Relaxed structures from a DFT study of these cases:
- bis(ethylcyclopentadienyl)ruthenium adsorbed on a full inhibitor layer of butylphosphonic acid (bound by BuPO3H2 → PC4H10O3* + ½ H2; 5.4 per nm²) on bare Cu(111)
- the reaction Ru(EtCp)2 → C14H17Ru* + H* (by C-H scission; Ru(EtCp)2 = bis(ethylcyclopentadienyl)ruthenium) at a full inhibitor layer of butylphosphonic acid (bound by BuPO3H2 → PC4H10O3* + ½ H2; 5.4 per nm²) on bare Cu(111)
- the reaction Ru(EtCp)2 → Ru(EtCp)* + EtCp* (Ru(EtCp)2 = bis(ethylcyclopentadienyl)ruthenium) at a full inhibitor layer of butylphosphonic acid (bound by BuPO3H2 → PC4H10O3* + ½ H2; 5.4 per nm²) on bare Cu(111)
- the reaction [C4H9O3P]H* + Ru(EtCp)2 → [C4H9O3P]Ru(EtCp)* + EtCpH (Ru(EtCp)2 = bis(ethylcyclopentadienyl)ruthenium) at a full inhibitor layer of butylphosphonic acid (bound by BuPO3H2 → PC4H10O3* + ½ H2; 5.4 per nm²) on bare Cu(111)
- bis(ethylcyclopentadienyl)ruthenium adsorbed on a full inhibitor layer of butylphosphonic acid (bound by BuPO3H2 → PC4H10O3* + ½ H2; 5.4 per nm²), less one molecule per cell, on bare Cu(111)
- the reaction Ru(EtCp)2 → C14H17Ru* + H* (by C-H scission; Ru(EtCp)2 = bis(ethylcyclopentadienyl)ruthenium) at a full inhibitor layer of butylphosphonic acid (bound by BuPO3H2 → PC4H10O3* + ½ H2; 5.4 per nm²), less one molecule per cell, on bare Cu(111)
- the reaction Ru(EtCp)2 → Ru(EtCp)* + EtCp* (Ru(EtCp)2 = bis(ethylcyclopentadienyl)ruthenium) at a full inhibitor layer of butylphosphonic acid (bound by BuPO3H2 → PC4H10O3* + ½ H2; 5.4 per nm²), less one molecule per cell, on bare Cu(111)
- the reaction [C4H9O3P]H* + Ru(EtCp)2 → [C4H9O3P]Ru(EtCp)* + EtCpH (Ru(EtCp)2 = bis(ethylcyclopentadienyl)ruthenium) at a full inhibitor layer of butylphosphonic acid (bound by BuPO3H2 → PC4H10O3* + ½ H2; 5.4 per nm²), less one molecule per cell, on bare Cu(111)

They can include metastable forms and reference structures, such as a clean host or a free molecule. Learned potentials proposed many of the starting structures, and made any amorphous part.

A slab (C42Cu108H88O21P7Ru), relaxed in r2SCAN+rVV10 with the first 54 atoms held:
267
Lattice="13.0813 0 0 -6.5407 11.3288 0 0 0 32.5" pbc="T T F"
Cu 2.907 0 6
Cu 7.267 0 6
Cu 11.628 0 6
Cu 0.727 1.259 6
Cu 5.087 1.259 6
Cu 9.448 1.259 6
Cu -1.454 2.518 6
Cu 2.907 2.518 6
Cu 7.267 2.518 6
Cu 0.727 3.776 6
Cu 5.087 3.776 6
Cu 9.448 3.776 6
Cu -1.454 5.035 6
Cu 2.907 5.035 6
Cu 7.267 5.035 6
Cu -3.634 6.294 6
Cu 0.727 6.294 6
Cu 5.087 6.294 6
Cu -1.454 7.553 6
Cu 2.907 7.553 6
Cu 7.267 7.553 6
Cu -3.634 8.811 6
Cu 0.727 8.811 6
Cu 5.087 8.811 6
Cu -5.814 10.07 6
Cu -1.453 10.07 6
Cu 2.907 10.07 6
Cu 1.454 0 8.056
Cu 5.814 0 8.056
Cu 10.174 0 8.056
Cu -0.727 1.259 8.056
Cu 3.634 1.259 8.056
Cu 7.994 1.259 8.056
Cu 1.454 2.518 8.056
Cu 5.814 2.518 8.056
Cu 10.174 2.518 8.056
Cu -0.727 3.776 8.056
Cu 3.634 3.776 8.056
Cu 7.994 3.776 8.056
Cu -2.907 5.035 8.056
Cu 1.454 5.035 8.056
Cu 5.814 5.035 8.056
Cu -0.727 6.294 8.056
Cu 3.634 6.294 8.056
Cu 7.994 6.294 8.056
Cu -2.907 7.553 8.056
Cu 1.454 7.553 8.056
Cu 5.814 7.553 8.056
Cu -5.087 8.811 8.056
Cu -0.727 8.811 8.056
Cu 3.634 8.811 8.056
Cu -2.907 10.07 8.056
Cu 1.454 10.07 8.056
Cu 5.814 10.07 8.056
Cu 6.536 1.236 10.091
Cu 10.895 1.235 10.091
Cu 2.167 1.251 10.115
Cu -0.009 2.518 10.09
Cu 4.335 2.504 10.079
Cu 8.734 2.493 10.121
Cu 2.156 3.754 10.121
Cu 6.544 3.763 10.09
Cu 10.895 3.777 10.132
Cu 0.005 5.043 10.13
Cu 4.359 5.019 10.095
Cu 8.724 4.999 10.097
Cu 2.169 6.306 10.107
Cu 6.528 6.268 10.091
Cu -0.021 7.524 10.123
Cu 4.364 7.522 10.12
Cu 8.72 7.527 10.084
Cu -2.182 8.777 10.083
Cu 2.196 8.807 10.113
Cu 6.514 8.806 10.123
Cu -4.384 10.051 10.092
Cu -0.018 10.062 10.093
Cu 4.353 10.059 10.131
Cu -2.192 11.321 10.082
Cu 2.155 11.309 10.108
Cu 6.541 11.304 10.096
Cu -2.178 6.266 10.156
Cu 2.878 0.003 12.085
Cu 5.056 1.23 12.077
Cu 9.444 1.216 12.134
Cu 0.738 1.259 12.095
Cu 7.288 2.486 12.081
Cu 11.609 2.488 12.079
Cu 5.081 3.755 12.073
Cu 2.905 5.02 12.066
Cu 7.26 4.991 12.102
Cu 9.449 6.262 12.111
Cu 7.249 7.537 12.064
Cu -3.668 8.773 12.07
Cu 0.719 8.813 12.069
Cu -1.466 10.047 12.069
Cu 5.107 11.306 12.111
Cu 2.873 2.519 12.19
Cu 9.468 3.695 12.206
Cu 0.711 3.775 12.159
Cu -1.44 5 12.213
Cu 5.089 6.224 12.164
Cu 0.786 6.344 12.195
Cu -1.451 7.517 12.199
Cu 2.918 7.567 12.159
Cu 5.079 8.786 12.171
Cu 7.272 10.01 12.191
Cu 2.88 10.062 12.163
Cu 0.659 11.299 12.164
O 5.566 2.456 13.744
O -0.392 1.001 13.8
O 8.159 5.886 13.776
O -2.717 9.982 13.752
O 9.586 0.01 13.896
O -0.332 4.321 13.974
O 4.14 8.42 14.016
O 5.082 6.074 14.218
O 1.101 6.412 14.175
O -1.914 7.63 14.229
O 0.537 11.228 14.236
O 3.113 2.354 14.321
O 9.155 3.61 14.274
O 7.149 10.048 14.269
P 8.81 4.988 14.843
H -2.58 6.442 14.847
P -2.214 9.007 14.827
P 0.227 0.081 14.858
P 8.438 0.136 14.904
P 4.536 2.598 14.871
H 2.179 3.604 14.862
H 4.804 4.824 14.939
P 0.577 5.17 14.883
P 4.825 7.408 14.933
H -0.37 10.224 14.95
H 2.086 1.312 14.985
H 8.77 2.324 15.043
H 6.561 8.775 14.951
O 1.759 4.289 15.439
O -2.999 5.697 15.397
O 1.467 0.756 15.543
O 4.647 3.999 15.533
O 6.182 7.996 15.473
O -0.937 9.59 15.515
O 8.5 1.53 15.615
H -4.283 8.33 15.709
H 1.748 9.317 15.815
H 4.866 10.486 15.78
H 4.691 0.47 15.85
H 6.914 4.186 16
H 3.057 6.385 16.087
C -3.432 8.877 16.129
C 4.852 1.485 16.223
H -0.841 6.481 16.23
C 2.047 10.282 16.241
C 5.611 11.17 16.196
C 7.761 4.817 16.277
H -3.784 9.899 16.314
H 11.648 0.796 16.375
C -0.172 5.649 16.443
C 3.847 7.075 16.4
H 5.918 1.571 16.463
H 7.361 5.816 16.484
H 3.102 10.207 16.504
H -1.646 4.088 16.594
H 3.359 8.011 16.68
H 0.661 6.06 17.028
H 0.397 2.818 17.055
H 2.92 1.766 17.162
C -0.888 4.549 17.231
H -2.636 7.194 17.226
H 6.83 9.728 17.246
H 0.189 10.817 17.225
H 8.936 3.284 17.255
H 5.098 5.57 17.326
C 3.976 1.757 17.45
C -2.951 8.222 17.424
C 8.49 4.253 17.499
C 1.226 10.603 17.492
C 6.229 10.612 17.477
C 4.618 6.514 17.596
H 4.196 2.754 17.847
C -0.011 3.46 17.841
H 9.317 4.916 17.767
H -2.074 8.755 17.808
H 0.371 0.029 17.898
H 5.418 7.209 17.877
H 8.167 0.178 17.966
H -1.434 5.041 18.048
H 0.877 8.543 17.971
H 8.144 7.715 18.063
H 4.544 9.439 18.091
H -2.448 11.038 18.083
H 0.853 3.911 18.343
H 11.405 2.169 18.354
H 6.702 3.476 18.408
C 4.191 0.705 18.531
H 2.925 5.561 18.501
C -4.049 8.208 18.48
C 1.251 9.441 18.478
C 5.173 10.234 18.508
C 7.566 4.09 18.697
H -4.349 9.238 18.706
H 4.511 11.09 18.686
C -0.811 2.632 18.84
C 3.698 6.284 18.79
H 2.29 9.229 18.754
H 5.221 0.771 18.9
H 7.163 5.07 18.977
H 3.171 7.216 19.026
H 2.182 0.731 19.335
H -0.211 1.835 19.285
H -3.332 6.465 19.545
H -0.621 9.852 19.497
H 8.645 2.461 19.635
C 3.212 0.848 19.685
H -1.188 3.259 19.653
H 6.41 8.885 19.67
C 0.435 9.7 19.735
C -3.611 7.502 19.752
C 5.775 9.761 19.824
C 8.276 3.459 19.887
H 4.872 4.803 19.863
C 4.442 5.795 20.026
H -0.373 6.721 20.014
H 3.292 1.836 20.145
H 9.14 4.056 20.191
H -2.737 7.996 20.185
H 5.264 6.472 20.276
H 6.395 10.542 20.274
H 0.785 10.598 20.254
H 1.697 5.041 20.36
H 0.5 8.862 20.432
H 3.39 0.102 20.464
H 8.682 7.494 20.508
H 5.001 9.491 20.545
C -0.321 5.921 20.738
H 7.613 3.364 20.75
C 0.777 5.027 20.922
H 3.783 5.742 20.895
H 3.156 3.556 21.584
H 1.097 2.097 21.689
C -1.349 5.549 21.657
H -2.312 6.023 21.763
C 0.436 4.09 21.949
H -1.602 8.673 22.029
C 1.249 2.919 22.401
C -0.881 4.423 22.399
C 2.739 3.205 22.528
H 1.341 8.901 22.534
H -0.762 10.125 22.567
H 3.288 2.306 22.818
Ru 0.433 6.116 22.783
C -1.522 9.393 22.845
H -2.473 9.921 22.936
H 3.2 7.044 23.105
H -1.43 3.893 23.164
C 1.23 8.099 23.247
H 2.917 3.982 23.272
H 0.854 2.568 23.36
C 2.219 7.114 23.549
C 0.08 7.857 24.065
C -1.165 8.682 24.143
H -1.991 8.034 24.451
C 1.689 6.258 24.56
C 0.374 6.714 24.874
H -1.046 9.424 24.943
H 2.198 5.427 25.024
H -0.287 6.286 25.612

A slab (C42Cu108H88O21P7Ru), relaxed in r2SCAN+rVV10 with the first 54 atoms held:
267
Lattice="13.0813 0 0 -6.5407 11.3288 0 0 0 32.5" pbc="T T F"
Cu 2.907 0 6
Cu 7.267 0 6
Cu 11.628 0 6
Cu 0.727 1.259 6
Cu 5.087 1.259 6
Cu 9.448 1.259 6
Cu -1.454 2.518 6
Cu 2.907 2.518 6
Cu 7.267 2.518 6
Cu 0.727 3.776 6
Cu 5.087 3.776 6
Cu 9.448 3.776 6
Cu -1.454 5.035 6
Cu 2.907 5.035 6
Cu 7.267 5.035 6
Cu -3.634 6.294 6
Cu 0.727 6.294 6
Cu 5.087 6.294 6
Cu -1.454 7.553 6
Cu 2.907 7.553 6
Cu 7.267 7.553 6
Cu -3.634 8.811 6
Cu 0.727 8.811 6
Cu 5.087 8.811 6
Cu -5.814 10.07 6
Cu -1.453 10.07 6
Cu 2.907 10.07 6
Cu 1.454 0 8.056
Cu 5.814 0 8.056
Cu 10.174 0 8.056
Cu -0.727 1.259 8.056
Cu 3.634 1.259 8.056
Cu 7.994 1.259 8.056
Cu 1.454 2.518 8.056
Cu 5.814 2.518 8.056
Cu 10.174 2.518 8.056
Cu -0.727 3.776 8.056
Cu 3.634 3.776 8.056
Cu 7.994 3.776 8.056
Cu -2.907 5.035 8.056
Cu 1.454 5.035 8.056
Cu 5.814 5.035 8.056
Cu -0.727 6.294 8.056
Cu 3.634 6.294 8.056
Cu 7.994 6.294 8.056
Cu -2.907 7.553 8.056
Cu 1.454 7.553 8.056
Cu 5.814 7.553 8.056
Cu -5.087 8.811 8.056
Cu -0.727 8.811 8.056
Cu 3.634 8.811 8.056
Cu -2.907 10.07 8.056
Cu 1.454 10.07 8.056
Cu 5.814 10.07 8.056
Cu 2.199 1.244 10.092
Cu 10.862 1.248 10.071
Cu -0.025 2.491 10.054
Cu 4.367 2.484 10.094
Cu 8.715 2.521 10.143
Cu 2.174 3.748 10.071
Cu 6.559 3.763 10.116
Cu 10.904 3.769 10.143
Cu -0.002 5.015 10.104
Cu 4.36 5.028 10.073
Cu 8.723 5.018 10.082
Cu -2.165 6.28 10.095
Cu 2.149 6.289 10.125
Cu 6.533 6.284 10.105
Cu 0.006 7.547 10.128
Cu 4.347 7.516 10.133
Cu -4.368 7.571 10.085
Cu -2.206 8.81 10.101
Cu 2.144 8.776 10.083
Cu 4.341 10.022 10.075
Cu 0.023 10.05 10.149
Cu -2.184 11.325 10.148
Cu 2.159 11.317 10.079
Cu 6.532 11.289 10.063
Cu 6.536 1.248 10.173
Cu 6.512 8.801 10.157
Cu -4.383 10.06 10.172
Cu 0.733 1.196 11.995
Cu 5.089 3.76 12.04
Cu 2.892 5.043 12.049
Cu -3.583 6.335 12.015
Cu 2.858 10.009 12.035
Cu 5.021 11.253 11.991
Cu 9.413 1.213 12.106
Cu 11.62 2.447 12.112
Cu 2.918 2.518 12.107
Cu 0.73 3.662 12.053
Cu 7.286 5.025 12.115
Cu -1.443 7.578 12.094
Cu 7.265 7.565 12.109
Cu -1.43 10.057 12.109
Cu 2.9 0.014 12.175
Cu 7.255 2.574 12.206
Cu 9.503 3.763 12.188
Cu -1.448 5.028 12.169
Cu 0.719 6.232 12.194
Cu 5.095 6.209 12.176
Cu 2.851 7.515 12.187
Cu 5.047 8.735 12.2
Cu -3.622 8.828 12.219
Cu 7.196 10.049 12.24
Cu 0.708 11.302 12.206
Cu 5.098 1.243 12.257
Cu 0.644 8.756 12.506
H 2.194 8.882 13.027
O 11.504 0.849 13.744
O 8.225 6.128 13.659
O 8.512 0.432 13.851
O 3.409 3.458 13.936
O -0.354 5.484 13.904
O 0.484 3.101 14.035
O 2.449 0.074 14.099
O 4.264 8.221 14.054
O 7.458 2.707 14.181
O 9.919 4.352 14.23
O 6.46 10.199 14.238
O 5.313 5.931 14.251
O -3.561 8.925 14.274
O 4.971 1.526 14.358
C -0.005 8.552 14.439
H -0.632 7.663 14.529
H -0.631 9.418 14.636
H 2.419 4.425 14.711
P 9.173 5.583 14.748
P 12.246 0.064 14.829
P 8.228 1.583 14.842
P 0.285 4.422 14.789
H -3.123 7.622 14.849
H 0.37 1.834 14.935
H 6.471 8.83 14.935
H 4.69 0.207 15.006
P 4.28 2.73 14.981
H 9.779 3.052 14.952
H 5.369 4.614 15.034
P 5.022 7.258 14.957
P -3.583 10.282 14.987
O -2.86 6.677 15.13
O 1.717 4.918 15.242
H 1.862 7.726 15.208
O 9.567 2.178 15.421
O 6.371 7.939 15.409
O 0.133 1.07 15.548
C 1.134 8.49 15.48
H 1.665 9.444 15.499
O -2.131 10.67 15.464
O 5.267 3.774 15.599
H 3.965 10.078 15.756
H -1.465 3.405 15.892
H 2.501 1.576 16.013
H 7.537 4.46 16.05
H 6.482 0.546 16.091
H 3.278 6.277 16.148
C 4.594 10.888 16.137
C -0.704 4.104 16.247
C 8.234 5.281 16.236
H 10.499 0.435 16.284
C 7.507 0.843 16.313
H 7.647 6.199 16.348
H -5.457 9.648 16.261
C 3.246 2.288 16.373
H -1.22 5.032 16.499
C 4.1 6.928 16.458
C -4.524 10.143 16.507
H 1.528 11.243 16.467
H 2.709 3.21 16.608
H 3.636 7.862 16.793
C 0.504 8.115 16.805
H -4.785 11.161 16.801
H 1.239 6.042 17.07
H 0.602 2.647 17.18
H 5.644 5.596 17.232
H -0.823 9.837 17.293
H 4.412 0.812 17.425
H 9.532 4.051 17.436
C 0.542 6.805 17.367
H -3.548 8.411 17.352
H 5.736 9.54 17.384
H 6.998 2.596 17.48
C -0.004 3.505 17.468
C 9.086 5.048 17.483
H -3.169 5.767 17.505
C -0.532 8.818 17.493
C 5.288 10.535 17.451
C 7.6 1.686 17.582
C 3.964 1.789 17.624
C 4.876 6.275 17.608
H 6.108 11.237 17.629
H 8.637 2.012 17.715
C -3.861 9.412 17.666
H 4.782 2.472 17.877
H 0.676 4.235 17.917
H 3.51 4.669 17.923
H -2.953 9.943 17.965
H 11.469 2.226 18.079
H 5.4 7.049 18.182
C -0.541 6.651 18.286
C -1.208 7.909 18.365
H 2.16 1.054 18.526
C -1.029 3.052 18.503
C 3.927 5.494 18.511
H 3.537 9.861 18.498
H 7.402 8.71 18.557
C 4.346 10.584 18.644
H 10.405 0.242 18.68
H -1.744 3.86 18.679
H 7.429 4.504 18.74
H 6.109 0.669 18.761
C 7.178 0.886 18.807
C 3.009 1.687 18.808
C 8.276 5.196 18.764
H -0.801 5.76 18.838
H 3.08 6.133 18.774
H 7.839 6.202 18.792
H 1.129 11.239 18.767
C -4.819 9.32 18.851
H 2.588 2.677 19.013
H -2.049 8.131 18.997
H -5.218 10.319 19.052
Ru 0.758 8.084 19.154
H 5.385 4.24 19.519
H 0.293 1.809 19.696
C -0.405 2.639 19.827
C 4.586 4.944 19.767
H 4.086 0.142 19.883
C 9.102 4.954 20.019
H -3.104 5.61 20.048
H -3.901 7.725 20.014
H 3.61 8.071 20.007
H 5.544 9.334 19.956
C 5.086 10.326 19.951
C 3.663 1.134 20.065
C 7.508 1.585 20.117
H 9.465 3.924 20.057
C -4.219 8.762 20.133
H 5.89 11.053 20.085
H 8.589 1.726 20.221
H 7.047 2.575 20.174
H 0.155 3.47 20.268
H 2.274 10.404 20.263
H 4.477 1.781 20.403
H 3.868 4.415 20.397
H 5.029 5.744 20.367
C 2.603 8.194 20.374
H -1.164 2.327 20.548
H -3.352 9.346 20.454
C 1.897 9.426 20.505
C 1.752 7.15 20.843
H 4.432 10.391 20.821
H 2.944 1.045 20.883
H 8.52 5.134 20.925
H 1.996 6.099 20.888
H -4.949 8.787 20.946
H 7.165 1.01 20.98
C 0.61 9.147 21.045
C 0.505 7.731 21.251
H -0.162 9.871 21.26
H -0.703 5.994 21.462
H -1.582 7.508 21.59
C -0.649 7.009 21.87
C -0.532 6.946 23.394
H 0.38 6.424 23.691
H -1.383 6.423 23.833
H -0.493 7.95 23.82

A slab (C42Cu108H88O21P7Ru), relaxed in r2SCAN+rVV10 with the first 54 atoms held:
267
Lattice="13.0813 0 0 -6.5407 11.3288 0 0 0 32.5" pbc="T T F"
Cu 2.907 0 6
Cu 7.267 0 6
Cu 11.628 0 6
Cu 0.727 1.259 6
Cu 5.087 1.259 6
Cu 9.448 1.259 6
Cu -1.454 2.518 6
Cu 2.907 2.518 6
Cu 7.267 2.518 6
Cu 0.727 3.776 6
Cu 5.087 3.776 6
Cu 9.448 3.776 6
Cu -1.454 5.035 6
Cu 2.907 5.035 6
Cu 7.267 5.035 6
Cu -3.634 6.294 6
Cu 0.727 6.294 6
Cu 5.087 6.294 6
Cu -1.454 7.553 6
Cu 2.907 7.553 6
Cu 7.267 7.553 6
Cu -3.634 8.811 6
Cu 0.727 8.811 6
Cu 5.087 8.811 6
Cu -5.814 10.07 6
Cu -1.453 10.07 6
Cu 2.907 10.07 6
Cu 1.454 0 8.056
Cu 5.814 0 8.056
Cu 10.174 0 8.056
Cu -0.727 1.259 8.056
Cu 3.634 1.259 8.056
Cu 7.994 1.259 8.056
Cu 1.454 2.518 8.056
Cu 5.814 2.518 8.056
Cu 10.174 2.518 8.056
Cu -0.727 3.776 8.056
Cu 3.634 3.776 8.056
Cu 7.994 3.776 8.056
Cu -2.907 5.035 8.056
Cu 1.454 5.035 8.056
Cu 5.814 5.035 8.056
Cu -0.727 6.294 8.056
Cu 3.634 6.294 8.056
Cu 7.994 6.294 8.056
Cu -2.907 7.553 8.056
Cu 1.454 7.553 8.056
Cu 5.814 7.553 8.056
Cu -5.087 8.811 8.056
Cu -0.727 8.811 8.056
Cu 3.634 8.811 8.056
Cu -2.907 10.07 8.056
Cu 1.454 10.07 8.056
Cu 5.814 10.07 8.056
Cu 2.196 1.241 10.101
Cu 10.868 1.268 10.076
Cu -0.027 2.499 10.055
Cu 2.196 3.757 10.089
Cu -0.031 5.03 10.067
Cu 4.35 5 10.092
Cu 8.709 4.99 10.087
Cu -2.168 6.277 10.135
Cu 2.176 6.29 10.088
Cu 6.543 6.267 10.059
Cu 8.717 7.523 10.059
Cu 0.001 7.559 10.095
Cu 4.34 7.565 10.092
Cu -2.175 8.783 10.076
Cu 2.149 8.789 10.135
Cu 6.54 8.805 10.114
Cu -4.348 10.041 10.103
Cu 0.028 10.057 10.144
Cu 4.328 10.05 10.072
Cu -2.189 11.325 10.134
Cu 2.151 11.318 10.12
Cu 6.543 11.295 10.076
Cu 6.522 1.222 10.194
Cu 4.37 2.497 10.196
Cu 8.677 2.512 10.167
Cu 6.515 3.741 10.154
Cu 10.874 3.766 10.163
Cu 0.713 1.255 12.03
Cu 0.713 3.779 11.999
Cu 5.097 6.307 12.002
Cu 5.107 11.325 11.991
Cu 9.414 1.249 12.112
Cu 11.64 2.484 12.133
Cu 2.855 5.045 12.115
Cu 7.224 5.002 12.088
Cu 9.463 6.227 12.051
Cu 0.7 6.252 12.063
Cu 7.271 7.521 12.075
Cu -3.584 8.698 12.063
Cu 5.144 8.798 12.137
Cu -1.458 10.027 12.061
Cu 2.851 10.013 12.124
Cu -5.801 10.062 12.15
Cu 2.85 2.529 12.163
Cu 7.188 2.486 12.245
Cu 9.43 3.724 12.237
Cu -1.448 5.02 12.214
Cu -1.393 7.526 12.176
Cu 2.911 7.566 12.18
Cu -3.646 11.271 12.164
Cu 5.007 1.203 12.295
Cu 5.031 3.823 12.252
Cu 0.685 11.27 12.277
Cu 0.672 8.702 12.416
H 2.221 8.829 13.109
O 3.801 11.205 13.62
O 7.791 5.886 13.781
O 3.146 6.311 13.817
O -4.756 10.541 13.896
O -3.739 8.235 14.015
O -0.843 2.388 14.072
O 2.512 2.528 14.135
O 5.25 9.231 14.145
O 6.788 2.338 14.181
O -1.126 4.917 14.161
C -0.341 8.149 14.175
O 9.277 3.907 14.3
O 4.982 4.677 14.329
H -1.251 7.529 14.251
O 0.843 11.189 14.293
O 4.283 0.758 14.384
H -0.647 9.17 14.426
H 12.267 1.08 14.741
P 4.617 10.507 14.719
H 1.463 3.333 14.806
H 5.144 7.906 14.774
P -4.171 9.464 14.82
H 9.099 2.519 14.943
P -0.711 3.678 14.917
P 8.593 5.152 14.862
P 4.176 5.865 14.862
H -3.402 6.994 14.9
P 7.405 1.206 15.001
P 3.445 1.803 15.12
H 0.932 6.615 15.075
H -2.499 10.781 15.082
O 12.255 0.167 15.216
H 4.751 3.526 15.197
O 5.153 7.016 15.271
C 0.634 7.645 15.273
H 1.533 8.265 15.274
O 8.892 1.625 15.363
O 0.779 3.825 15.382
O -3.427 6.151 15.445
H 7.087 8.229 15.608
O -2.918 9.998 15.583
O 4.357 2.833 15.846
H 6.892 3.971 15.998
H 2.625 10.332 15.991
H 1.71 0.489 16.111
C 7.706 9.005 16.062
H 10.727 2.632 16.236
H 2.593 4.711 16.164
H 3.679 8.942 16.211
H 7.068 9.884 16.19
C 3.662 10.035 16.166
C 7.559 4.787 16.28
C 3.296 5.514 16.376
H 6.939 5.683 16.397
H 5.78 0.392 16.528
C 2.42 1.23 16.482
C -1.623 3.413 16.45
C 6.608 1.098 16.622
H 2.68 6.398 16.573
C -0.106 7.736 16.582
H 1.825 2.124 16.702
H -2.193 4.319 16.655
H 6.138 2.067 16.783
H -0.871 5.679 16.834
H -0.035 9.905 17.035
C -0.919 6.706 17.136
H 5.035 4.621 17.34
H -4.225 7.651 17.284
C -0.463 8.942 17.255
C -4.844 8.541 17.411
H 5.307 10.669 17.431
H -0.338 2.022 17.49
H 8.903 3.576 17.458
C 4.216 10.62 17.47
H 10.417 0.327 17.571
C 8.326 4.498 17.57
C 4.136 5.176 17.609
H -2.927 11.148 17.601
C -0.793 3.003 17.668
H 9.052 5.3 17.743
H 1.479 11.166 17.713
C 3.127 0.782 17.76
C 7.467 0.772 17.842
H 0.03 3.709 17.828
H -4.194 9.311 17.835
H 3.918 1.494 18.012
H 8.222 1.554 17.975
H 6.485 7.433 17.981
H 3.085 3.393 18.076
H 4.474 6.102 18.09
C -1.843 7.281 18.058
C -1.557 8.68 18.133
C 7.096 8.253 18.376
H 6.436 9.125 18.414
H 4.16 8.771 18.543
H 6.742 3.527 18.641
C 3.298 4.343 18.569
H -2.608 6.758 18.614
H 1.334 0.008 18.677
H 10.569 2.276 18.734
H 2.333 4.838 18.685
H -2.077 9.401 18.744
H 2.71 9.722 18.701
C 3.8 9.799 18.676
C 7.418 4.375 18.786
C 2.152 0.696 18.929
C -1.666 2.952 18.914
H 6.78 5.261 18.858
Ru 0.087 7.556 18.903
H -0.6 11.127 19.001
C 6.597 0.67 19.094
H 5.933 1.541 19.137
H 1.686 1.677 19.072
H -2.106 3.944 19.067
H 2.888 6.809 19.583
H 4.845 3.486 19.831
H 8.277 7.084 19.768
C 7.584 7.928 19.779
C 3.937 4.088 19.925
H 5.435 10.449 19.94
H 8.838 3.321 20.045
C 1.919 7.005 20.012
C 4.343 10.374 19.976
H -0.534 1.499 20.058
C 8.194 4.201 20.084
H 0.921 4.992 20.056
H -3.291 10.586 20.134
H 10.495 0.051 20.154
C 2.822 0.26 20.225
C -0.927 2.512 20.168
H -4.968 8.781 20.213
H 8.839 5.063 20.275
C 0.886 6.049 20.264
C 7.392 0.573 20.385
H -0.082 3.17 20.384
H 4.214 5.022 20.422
H 6.759 7.671 20.447
H 1.546 11.064 20.35
H 3.636 0.94 20.489
C 1.455 8.27 20.478
H 2.014 9.186 20.483
H 7.977 1.477 20.56
H 3.255 3.553 20.59
H -1.761 5.269 20.709
H 4.089 9.756 20.839
H 7.523 4.092 20.939
C -0.22 6.72 20.876
H 11.499 2.521 21.043
C 0.143 8.098 21.004
H 2.115 0.243 21.057
H 6.738 0.429 21.248
H -2.29 6.817 21.345
C -1.476 6.085 21.377
H -0.479 8.876 21.424
H -0.526 4.797 22.842
C -1.318 5.547 22.8
H -2.244 5.084 23.149
H -1.055 6.348 23.493
